Relaxed surfaces of MgIn2O4 (P4122)

Miller indices refer to the conventional cell with roughly a = 6.3 Å, c = 8.9 Å. A slab's termination, or an adsorbate's site, needn't be the most stable one. Unless it was free, the lattice is the bulk crystal's, which may come from another functional.

A (110) slab (40 In, 20 Mg and 80 O atoms), relaxed in r2SCAN with the first 54 atoms held:
140
Lattice="8.87 0 0 0 8.8825 0 0 0 36.515" pbc="T T F"
O 7.846 6.71 14.796
O 1.024 8.834 14.796
In 7.705 0 14.875
O 3.417 2.353 14.902
O 5.453 4.309 14.902
In 1.165 6.662 14.875
O 5.573 0.132 15.022
Mg 5.486 2.221 14.989
O 7.626 2.173 15.016
Mg 3.384 4.441 14.989
O 1.244 4.489 15.016
O 3.297 6.53 15.022
In 2.232 1.11 16.04
In 6.638 5.552 16.04
Mg 5.486 0 17.091
O 7.626 0.048 17.064
O 5.573 2.089 17.058
O 3.297 4.573 17.058
O 1.244 6.614 17.064
Mg 3.384 6.662 17.091
In 7.705 2.221 17.205
In 1.165 4.441 17.205
O 5.453 6.794 17.178
O 3.417 8.751 17.178
O 1.024 2.269 17.284
O 7.846 4.393 17.284
In 4.435 3.331 18.243
In 0 7.772 18.272
O 3.411 6.71 19.231
O 5.459 8.834 19.231
In 3.27 0 19.31
O 7.852 2.353 19.337
O 1.018 4.309 19.337
In 5.6 6.662 19.31
Mg 1.051 2.221 19.424
Mg 7.819 4.441 19.424
O 1.138 0.132 19.457
O 3.191 2.173 19.451
O 5.679 4.489 19.451
O 7.732 6.53 19.457
In 6.667 1.11 20.475
In 2.203 5.552 20.475
Mg 1.051 0 21.526
O 3.191 0.048 21.499
O 1.138 2.089 21.493
O 7.732 4.573 21.493
O 5.679 6.614 21.499
Mg 7.819 6.662 21.526
In 3.27 2.221 21.64
In 5.6 4.441 21.64
O 1.018 6.794 21.613
O 7.852 8.751 21.613
O 5.459 2.269 21.719
O 3.411 4.393 21.719
O 8.193 0.207 7.989
In 1.47 0.43 8.013
O 5.681 2.018 8.184
O 3.261 4.662 8.203
O 1.337 6.798 8.159
O 3.398 8.786 8.249
Mg 5.427 0.064 8.32
O 1.055 2.408 8.304
Mg 3.441 6.659 8.332
O 5.418 7.001 8.339
In 7.72 2.337 8.37
O 8.013 4.405 8.437
In 1.202 4.595 8.374
In 4.442 3.326 9.227
In 8.647 7.527 9.321
O 1.159 0.119 10.308
In 5.584 6.597 10.356
O 3.409 6.739 10.429
O 5.506 8.863 10.398
In 3.339 -0.001 10.492
O 3.221 2.167 10.543
Mg 1.088 2.29 10.549
O 7.903 2.342 10.499
O 1.054 4.346 10.513
Mg 7.828 4.411 10.54
O 5.659 4.428 10.556
O 7.687 6.462 10.673
In 6.688 1.144 11.631
In 2.221 5.568 11.652
Mg 1.047 0 12.642
O 3.172 0.052 12.639
O 1.151 2.07 12.598
O 7.728 4.551 12.636
O 5.66 6.604 12.601
Mg 7.794 6.651 12.69
O 1.008 6.817 12.746
O 7.869 8.753 12.741
In 3.282 2.23 12.76
In 5.597 4.438 12.754
O 5.455 2.268 12.868
O 3.414 4.387 12.872
In 0.011 3.316 13.804
In 4.445 7.762 13.831
In 8.86 3.321 22.684
In 4.424 7.758 22.711
O 7.85 6.709 23.647
O 1.021 8.829 23.643
Mg 5.511 2.209 23.825
O 3.427 2.376 23.769
O 5.436 4.312 23.774
In 1.153 6.671 23.755
In 7.708 8.879 23.761
O 5.577 0.11 23.879
O 7.645 2.163 23.914
Mg 3.388 4.441 23.873
O 1.263 4.493 23.876
O 3.284 6.512 23.917
In 2.214 1.127 24.863
In 6.617 5.585 24.884
O 5.618 2.021 25.842
In 1.096 4.441 26.023
O 1.214 6.608 25.972
Mg 3.347 6.731 25.966
O 5.402 6.783 26.016
O 3.381 8.787 26.002
Mg 5.477 8.852 25.975
O 7.646 8.87 25.959
O 1.026 2.298 26.086
O 7.799 4.422 26.117
In 7.721 2.155 26.159
O 3.276 4.56 26.207
In 4.658 3.086 27.194
In 8.863 7.768 27.288
In 3.233 0.153 28.141
In 5.585 6.779 28.145
O 5.292 8.846 28.078
Mg 0.994 2.218 28.183
O 7.887 2.559 28.176
Mg 7.878 4.505 28.195
O 3.38 6.849 28.211
O 1.174 0.22 28.312
O 1.037 4.345 28.266
O 7.624 6.459 28.331
O 3.098 2.357 28.356
O 5.112 4.648 28.526
In 2.965 4.871 28.502
